Relaxed crystal structures

Tl2Ca2O5 (Cmc21), relaxed in HSE06:
{"group": "Cmc2_1", "cell": {"a": 3.369, "b": 11.237, "c": 13.405}, "sites": [["Tl", "4a", 0, 0.0117, 0], ["Tl", "4a", 0, 0.2615, 0.3845], ["Ca", "4a", 0, 0.2849, 0.1091], ["Ca", "4a", 0, 0.4682, 0.759], ["O", "4a", 0, 0.0689, 0.6408], ["O", "4a", 0, 0.0904, 0.856], ["O", "4a", 0, 0.1734, 0.2489], ["O", "4a", 0, 0.3368, 0.5336], ["O", "4a", 0, 0.3757, 0.9424]]}

CaAgAsO4 (Pnma), relaxed in HSE06:
{"group": "Pbnm", "cell": {"a": 5.382, "b": 11.649, "c": 6.682}, "sites": [["Ag", "4a", 0, 0, 0], ["Ca", "4c", 1.0023, 0.2823, 0.25], ["As", "4c", 0.4408, 0.105, 0.25], ["O", "4c", 0.7519, 0.1154, 0.25], ["O", "4c", 0.1584, 0.4676, 0.25], ["O", "8d", 0.3075, 0.1729, 0.0527]]}

CaAg2SiO4 (P213), relaxed in HSE06:
{"group": "P2_13", "cell": {"a": 7.615}, "sites": [["Ag", "4a", 0.971, 0.971, 0.971], ["Ag", "4a", 0.7258, 0.7258, 0.7258], ["Ca", "4a", 0.4772, 0.4772, 0.4772], ["Si", "4a", 0.2516, 0.2516, 0.2516], ["O", "4a", 0.1314, 0.1314, 0.1314], ["O", "12b", 0.4606, 0.2097, 0.2161]]}

CaAgAsO4 (Cmcm), relaxed in HSE06:
{"group": "Cmcm", "cell": {"a": 5.876, "b": 9.439, "c": 7.08}, "sites": [["Ca", "4b", 0, 0.5, 0], ["Ag", "4c", 0, 0.1836, 0.25], ["As", "4c", 0, 0.8462, 0.25], ["O", "8g", 0.2679, 0.4544, 0.25], ["O", "8f", 0, 0.2586, 0.5591]]}

Ca2Ag3SbO6 (C2/m), relaxed in HSE06:
{"group": "C2/m", "cell": {"a": 5.877, "b": 10.23, "c": 6.548, "beta": 108.2}, "sites": [["Sb", "2a", 0, 0, 0], ["Ca", "4g", 0, 0.3331, 0], ["Ag", "2d", 0, 0.5, 0.5], ["Ag", "4h", 0, 0.1449, 0.5], ["O", "4i", 0.3478, 0, 0.169], ["O", "8j", 0.915, 0.1443, 0.1687]]}

Ca2AgIO6 (Pnnm), relaxed in HSE06:
{"group": "Pnnm", "cell": {"a": 5.502, "b": 5.716, "c": 8.973}, "sites": [["Ag", "2a", 0, 0, 0], ["Ca", "4f", 0, 0.5, 0.2143], ["I", "2b", 0, 0, 0.5], ["O", "4g", 0.2078, 0.3276, 0], ["O", "8h", 0.1371, 0.1897, 0.3528]]}

SrCaAgIO6 (P21), relaxed in HSE06:
{"group": "P2_1", "cell": {"a": 5.663, "b": 5.972, "c": 8.26, "beta": 88.92}, "sites": [["I", "2a", 0.2367, 0, 0.7597], ["Ag", "2a", 0.7534, 0.5143, 0.7654], ["Ca", "2a", 0.7253, 0.0603, 0.9866], ["Sr", "2a", 0.7659, 0.9522, 0.5017], ["O", "2a", 0.8848, 0.4261, 0.0343], ["O", "2a", 0.6489, 0.5602, 0.45], ["O", "2a", 0.3949, 0.2532, 0.8394], ["O", "2a", 0.0815, 0.7475, 0.6776], ["O", "2a", 0.9654, 0.1698, 0.7197], ["O", "2a", 0.5052, 0.8278, 0.8056]]}

SrCaAgIO6 (Pc), relaxed in HSE06:
{"group": "Pn", "cell": {"a": 5.673, "b": 6.03, "c": 8.141, "beta": 88.56}, "sites": [["I", "2a", 0.5, 0.7496, 0], ["Ag", "2a", 0.0016, 0.251, -0.0068], ["Ca", "2a", 0.9843, 0.8056, 0.2322], ["Sr", "2a", 0.0186, 0.698, 0.7512], ["O", "2a", 0.1034, 0.1764, 0.2867], ["O", "2a", 0.8778, 0.313, 0.7119], ["O", "2a", 0.6642, -0.0049, 0.08], ["O", "2a", 0.3554, 0.4905, 0.9207], ["O", "2a", 0.2267, 0.9165, 0.9661], ["O", "2a", 0.7731, 0.5843, 0.0425]]}

BaCaAgIO6 (Pc), relaxed in HSE06:
{"group": "Pn", "cell": {"a": 5.748, "b": 6.124, "c": 8.337, "beta": 89.65}, "sites": [["I", "2a", 0.5, 0.7495, 0], ["Ag", "2a", 0.0039, 0.2568, 0.9881], ["Ca", "2a", 0.9934, 0.8046, 0.2206], ["Ba", "2a", 0.0115, 0.7144, 0.7436], ["O", "2a", 0.0701, 0.1801, 0.2861], ["O", "2a", 0.8925, 0.299, 0.7118], ["O", "2a", 0.6845, 0.9853, 0.0656], ["O", "2a", 0.3514, 0.4923, 0.9299], ["O", "2a", 0.2306, 0.9224, 0.9812], ["O", "2a", 0.7707, 0.583, 0.0382]]}

BaCaAgIO6 (Cm), relaxed in HSE06:
{"group": "Cm", "cell": {"a": 10.096, "b": 5.866, "c": 5.855, "beta": 125.23}, "sites": [["Ag", "2a", 0, 0, 0], ["Ba", "2a", 0.4992, 0, 0.5067], ["Ca", "2a", 0.7488, 0, 0.2536], ["I", "2a", 0.2485, 0, 0.7535], ["O", "2a", 0.0259, 0, 0.4628], ["O", "2a", 0.4716, 0, 0.0276], ["O", "4b", 0.2169, 0.221, 0.9485], ["O", "4b", 0.2787, 0.2299, 0.566]]}

Ca2AgReO6 (P21/c), relaxed in r2SCAN:
{"group": "P2_1/n", "cell": {"a": 5.464, "b": 5.881, "c": 7.982, "beta": 88.01}, "sites": [["Re", "2b", 0.5, 0, 0], ["Ag", "2c", 0, 0.5, 0], ["Ca", "4e", 0.9757, 0.0651, 0.239], ["O", "4e", 0.1322, 0.4258, 0.2864], ["O", "4e", 0.6482, 0.261, 0.0884], ["O", "4e", 0.2177, 0.1674, 0.954]]}

CaAgAsO4 (Cmcm), relaxed in r2SCAN:
{"group": "Cmcm", "cell": {"a": 5.834, "b": 9.413, "c": 7.067}, "sites": [["Ca", "4b", 0, 0.5, 0], ["Ag", "4c", 0, 0.1862, 0.25], ["As", "4c", 0, 0.8469, 0.25], ["O", "8g", 0.2663, 0.4564, 0.25], ["O", "8f", 0, 0.2585, 0.5581]]}

CaLa2PdO6 (P21/c), relaxed in r2SCAN:
{"group": "P2_1/n", "cell": {"a": 5.681, "b": 5.91, "c": 8.143, "beta": 90.46}, "sites": [["Pd", "2b", 0.5, 0, 0], ["Ca", "2c", 0, 0.5, 0], ["La", "4e", 0.984, 0.0558, 0.249], ["O", "4e", 0.1064, 0.4598, 0.267], ["O", "4e", 0.681, 0.2829, 0.0601], ["O", "4e", 0.2137, 0.1868, 0.9478]]}
